Relaxed structures: Fm-3m HfN(100) on Pmn21 Cu3PSe4(010)

10 cells of HfN(100) on 2 of Cu3PSe4(010), with [011] along [001]; the film is strained by −0.4% and −4.3% in the plane and +0.9% along its normal. The learned potential PET-MAD placed the film on the substrate, for up to three pairs of terminations. DFT then relaxed up to 6 Å on each side of the interface, with the rest of the substrate held and the rest of the film rigid, and the same atoms of each slab alone.

The interface (48 Cu, 60 Hf, 60 N, 16 P and 64 Se atoms), relaxed in r2SCAN+rVV10:
248
Lattice="6.3565 0 0 0 15.2758 0 0 0 51.84" pbc="T T F"
Se 5.695 2.011 6.705
Se 5.686 5.642 6.713
Se 5.695 9.649 6.705
Se 5.686 13.28 6.713
Cu 3.594 1.846 7.633
Se 2.315 3.816 7.605
Cu 3.582 5.785 7.634
Cu 3.594 9.484 7.633
Se 2.315 11.454 7.605
Cu 3.582 13.423 7.634
P 0.046 3.826 7.84
P 0.046 11.464 7.84
Cu 6.117 0.007 7.997
Cu 6.117 7.645 7.997
Se 2.298 -0.001 8.198
Se 2.298 7.637 8.198
Cu 3.202 3.82 9.857
Cu 3.202 11.457 9.857
Se 5.607 3.821 9.977
Se 5.607 11.459 9.977
P 3.193 0.001 10.257
Se 5.462 -0.001 10.291
P 3.193 7.638 10.257
Se 5.462 7.637 10.291
Cu 0.087 1.963 11.186
Cu 0.087 5.675 11.191
Cu 0.087 9.601 11.186
Cu 0.087 13.313 11.191
Se 2.456 1.857 11.279
Se 2.456 5.781 11.279
Se 2.456 9.495 11.279
Se 2.456 13.419 11.279
Se 5.634 1.962 13.437
Se 5.634 5.676 13.437
Se 5.634 9.6 13.437
Se 5.634 13.314 13.437
Cu 3.27 1.874 13.537
Cu 3.27 5.764 13.537
Cu 3.27 9.512 13.537
Cu 3.27 13.402 13.537
P 0.021 3.819 14.528
Se 2.288 3.819 14.482
P 0.021 11.457 14.528
Se 2.288 11.457 14.482
Cu 0.001 0 14.662
Se 2.4 0 14.72
Cu 0.001 7.638 14.662
Se 2.4 7.638 14.72
Se 5.578 3.819 16.635
Se 5.578 11.457 16.635
Cu 3.18 3.819 16.694
Cu 3.18 11.457 16.694
P 3.2 0 16.828
P 3.2 7.638 16.828
Se 5.466 0 16.873
Se 5.466 7.638 16.873
Cu 0.092 1.945 17.819
Cu 0.092 5.693 17.819
Cu 0.092 9.583 17.819
Cu 0.092 13.331 17.819
Se 2.456 1.857 17.918
Se 2.456 5.781 17.918
Se 2.456 9.495 17.918
Se 2.456 13.419 17.918
Se 5.634 1.962 20.076
Se 5.634 5.676 20.076
Se 5.634 9.6 20.076
Se 5.634 13.314 20.076
Cu 3.27 1.874 20.176
Cu 3.27 5.764 20.176
Cu 3.27 9.512 20.176
Cu 3.27 13.402 20.176
Se 2.288 3.819 21.121
Se 2.288 11.457 21.121
P 0.021 3.819 21.167
P 0.021 11.457 21.167
Cu 0.001 0 21.3
Cu 0.001 7.638 21.3
Se 2.4 0 21.359
Se 2.4 7.638 21.359
Cu 3.18 3.819 23.333
Se 5.578 3.819 23.274
Cu 3.18 11.457 23.333
Se 5.578 11.457 23.274
P 3.2 0 23.467
Se 5.466 0 23.512
P 3.2 7.638 23.467
Se 5.466 7.638 23.512
Cu 0.092 1.945 24.458
Cu 0.092 5.693 24.458
Cu 0.092 9.583 24.458
Cu 0.092 13.331 24.458
Se 2.456 1.857 24.557
Se 2.456 5.781 24.557
Se 2.456 9.495 24.557
Se 2.456 13.419 24.557
Se 5.759 9.572 26.642
Se 5.693 1.815 26.686
Cu 3.429 9.684 26.696
Cu 3.37 5.735 26.798
Se 5.765 13.242 26.82
Cu 3.419 13.552 26.755
Cu 3.274 1.567 26.885
Se 5.733 5.55 27.028
Se 2.422 3.709 27.507
Cu 0.367 7.631 27.542
Se 2.455 11.57 27.621
Cu 0.336 15.202 27.73
Se 2.692 7.761 27.827
P 0.193 11.303 27.896
P 0.174 3.506 27.959
Se 2.553 15.221 28.469
Cu 6.024 6.296 29.51
Cu 3.217 4.421 29.619
Cu 6.136 10.409 29.882
Cu 2.986 11.474 29.879
P 2.96 7.871 30.04
Cu 6.218 2.928 30.07
Se 5.135 8.3 30.568
P 2.829 0.61 30.687
Se 1.801 6.072 30.746
Cu 6.095 14.139 30.816
Se 5.143 0.932 30.873
Se 2.064 2.737 30.908
Se 1.834 9.62 30.905
Se 4.944 12.093 30.961
Se 5.084 4.715 31.06
Se 1.81 13.156 31.119
Hf 2.036 14.901 33.144
Hf 5.205 2.744 33.397
Hf 5.195 5.769 33.546
Hf 2.014 11.932 33.536
Hf 5.188 11.914 33.542
Hf 2.026 2.713 33.605
Hf 2.017 5.797 33.576
N 0.425 7.321 33.643
N 3.606 7.319 33.616
Hf 5.194 8.839 33.564
Hf 2.016 8.874 33.6
Hf 5.214 14.983 33.581
N 0.469 1.188 33.662
N 3.589 1.195 33.682
N 0.453 4.248 33.683
N 3.587 4.248 33.712
N 0.422 10.394 33.658
N 3.616 10.387 33.673
N 3.612 13.475 33.722
N 0.421 13.456 33.758
N 5.208 2.73 35.694
N 2.026 2.733 35.817
N 2.026 5.79 35.778
N 5.203 5.791 35.767
N 2.027 8.852 35.784
N 5.203 8.852 35.754
N 2.027 11.912 35.781
N 5.204 11.915 35.801
N 2.028 14.967 35.816
N 5.205 14.966 35.779
Hf 0.451 1.202 35.919
Hf 3.606 1.205 35.919
Hf 0.431 4.253 35.924
Hf 3.623 4.251 35.929
Hf 0.432 7.319 35.928
Hf 3.616 7.318 35.921
Hf 0.434 10.391 35.932
Hf 3.623 10.391 35.935
Hf 0.446 13.449 35.935
Hf 3.606 13.453 35.933
Hf 2.032 2.737 38.113
Hf 5.21 2.737 38.11
Hf 2.031 5.793 38.103
Hf 5.209 5.789 38.101
Hf 2.029 8.852 38.097
Hf 5.209 8.85 38.095
Hf 2.03 11.909 38.12
Hf 5.207 11.91 38.122
Hf 5.21 14.967 38.111
N 0.448 1.211 38.218
N 3.616 1.21 38.22
N 0.443 4.267 38.227
N 3.62 4.268 38.229
N 0.443 7.321 38.225
N 3.62 7.322 38.224
N 0.441 10.379 38.227
N 3.619 10.379 38.227
N 0.446 13.437 38.231
N 3.616 13.436 38.228
Hf 2.031 14.962 38.154
Hf 0.443 1.212 40.438
Hf 3.621 1.212 40.438
N 2.032 2.74 40.438
N 5.21 2.74 40.438
Hf 0.443 4.267 40.438
Hf 3.621 4.267 40.438
N 2.032 5.795 40.438
N 5.21 5.795 40.438
Hf 0.443 7.322 40.438
Hf 3.621 7.322 40.438
N 2.032 8.85 40.438
N 5.21 8.85 40.438
Hf 0.443 10.377 40.438
Hf 3.621 10.377 40.438
N 2.032 11.905 40.438
N 5.21 11.905 40.438
Hf 0.443 13.433 40.438
Hf 3.621 13.433 40.438
N 2.032 14.96 40.438
N 5.21 14.96 40.438
N 0.446 1.211 42.718
N 3.624 1.211 42.718
Hf 2.033 2.738 42.707
Hf 5.211 2.738 42.707
N 0.446 4.266 42.718
N 3.624 4.266 42.718
Hf 2.033 5.794 42.707
Hf 5.211 5.794 42.707
N 0.446 7.321 42.718
N 3.624 7.321 42.718
Hf 2.033 8.849 42.707
Hf 5.211 8.849 42.707
N 0.446 10.377 42.718
N 3.624 10.377 42.718
Hf 2.033 11.904 42.707
Hf 5.211 11.904 42.707
N 0.446 13.432 42.718
N 3.624 13.432 42.718
Hf 2.033 14.959 42.707
Hf 5.211 14.959 42.707
Hf 0.447 1.212 44.882
Hf 3.625 1.212 44.882
Hf 0.447 4.267 44.882
Hf 3.625 4.267 44.882
Hf 0.447 7.322 44.882
Hf 3.625 7.322 44.882
Hf 0.447 10.377 44.882
Hf 3.625 10.377 44.882
Hf 0.447 13.433 44.882
Hf 3.625 13.433 44.882
N 2.037 2.74 45.107
N 5.216 2.74 45.107
N 2.037 5.795 45.107
N 5.216 5.795 45.107
N 2.037 8.85 45.107
N 5.216 8.85 45.107
N 2.037 11.905 45.107
N 5.216 11.905 45.107
N 2.037 14.96 45.107
N 5.216 14.96 45.107

The strained slab of Fm-3m HfN(100) alone (60 Hf and 60 N atoms), relaxed in r2SCAN+rVV10:
120
Lattice="6.3565 0 0 0 15.2758 0 0 0 25.6" pbc="T T F"
N 0.746 1.196 7.023
N 3.924 1.196 7.023
N 0.746 4.251 7.023
N 3.924 4.251 7.023
N 0.746 7.307 7.023
N 3.924 7.307 7.023
N 0.746 10.362 7.023
N 3.924 10.362 7.023
N 0.746 13.417 7.023
N 3.924 13.417 7.023
Hf 2.335 2.724 7.224
Hf 5.513 2.724 7.224
Hf 2.335 5.779 7.224
Hf 5.513 5.779 7.224
Hf 2.335 8.834 7.224
Hf 5.513 8.834 7.224
Hf 2.335 11.889 7.224
Hf 5.513 11.889 7.224
Hf 2.335 14.944 7.224
Hf 5.513 14.944 7.224
N 2.335 2.724 9.333
N 5.513 2.724 9.333
N 2.335 5.779 9.333
N 5.513 5.779 9.333
N 2.335 8.835 9.333
N 5.513 8.835 9.333
N 2.335 11.89 9.333
N 5.513 11.89 9.333
N 2.335 14.945 9.333
N 5.513 14.945 9.333
Hf 0.746 1.197 9.434
Hf 3.924 1.197 9.434
Hf 0.746 4.252 9.434
Hf 3.924 4.252 9.434
Hf 0.746 7.307 9.434
Hf 3.924 7.307 9.434
Hf 0.746 10.362 9.434
Hf 3.924 10.362 9.434
Hf 0.746 13.417 9.434
Hf 3.924 13.417 9.434
Hf 2.335 2.724 11.584
Hf 5.513 2.724 11.584
Hf 2.335 5.779 11.584
Hf 5.513 5.779 11.584
Hf 2.335 8.834 11.584
Hf 5.513 8.835 11.584
Hf 2.335 11.89 11.584
Hf 5.513 11.89 11.584
Hf 2.335 14.945 11.584
Hf 5.513 14.945 11.584
N 0.746 1.197 11.725
N 3.924 1.197 11.725
N 0.746 4.252 11.725
N 3.924 4.252 11.725
N 0.746 7.307 11.725
N 3.924 7.307 11.725
N 0.746 10.362 11.725
N 3.924 10.362 11.725
N 0.746 13.417 11.725
N 3.924 13.417 11.725
Hf 0.746 1.197 13.933
Hf 3.924 1.197 13.933
N 2.335 2.724 13.933
N 5.513 2.724 13.933
Hf 0.746 4.252 13.933
Hf 3.924 4.252 13.933
N 2.335 5.779 13.933
N 5.513 5.779 13.933
Hf 0.746 7.307 13.933
Hf 3.924 7.307 13.933
N 2.335 8.835 13.933
N 5.513 8.835 13.933
Hf 0.746 10.362 13.933
Hf 3.924 10.362 13.933
N 2.335 11.89 13.933
N 5.513 11.89 13.933
Hf 0.746 13.417 13.933
Hf 3.924 13.417 13.933
N 2.335 14.945 13.933
N 5.513 14.945 13.933
N 0.749 1.196 16.212
N 3.927 1.196 16.212
Hf 2.336 2.723 16.201
Hf 5.514 2.723 16.201
N 0.749 4.251 16.212
N 3.927 4.251 16.212
Hf 2.336 5.778 16.201
Hf 5.514 5.778 16.201
N 0.749 7.306 16.212
N 3.927 7.306 16.212
Hf 2.336 8.833 16.201
Hf 5.514 8.833 16.201
N 0.749 10.361 16.212
N 3.927 10.361 16.212
Hf 2.336 11.888 16.201
Hf 5.514 11.888 16.201
N 0.749 13.416 16.212
N 3.927 13.416 16.212
Hf 2.336 14.944 16.201
Hf 5.514 14.944 16.201
Hf 0.75 1.197 18.377
Hf 3.928 1.197 18.377
Hf 0.75 4.252 18.377
Hf 3.928 4.252 18.377
Hf 0.75 7.307 18.377
Hf 3.928 7.307 18.377
Hf 0.75 10.362 18.377
Hf 3.928 10.362 18.377
Hf 0.75 13.417 18.377
Hf 3.928 13.417 18.377
N 2.341 2.724 18.602
N 5.519 2.724 18.602
N 2.341 5.779 18.602
N 5.519 5.779 18.602
N 2.341 8.835 18.602
N 5.519 8.835 18.602
N 2.341 11.89 18.602
N 5.519 11.89 18.602
N 2.341 14.945 18.602
N 5.519 14.945 18.602
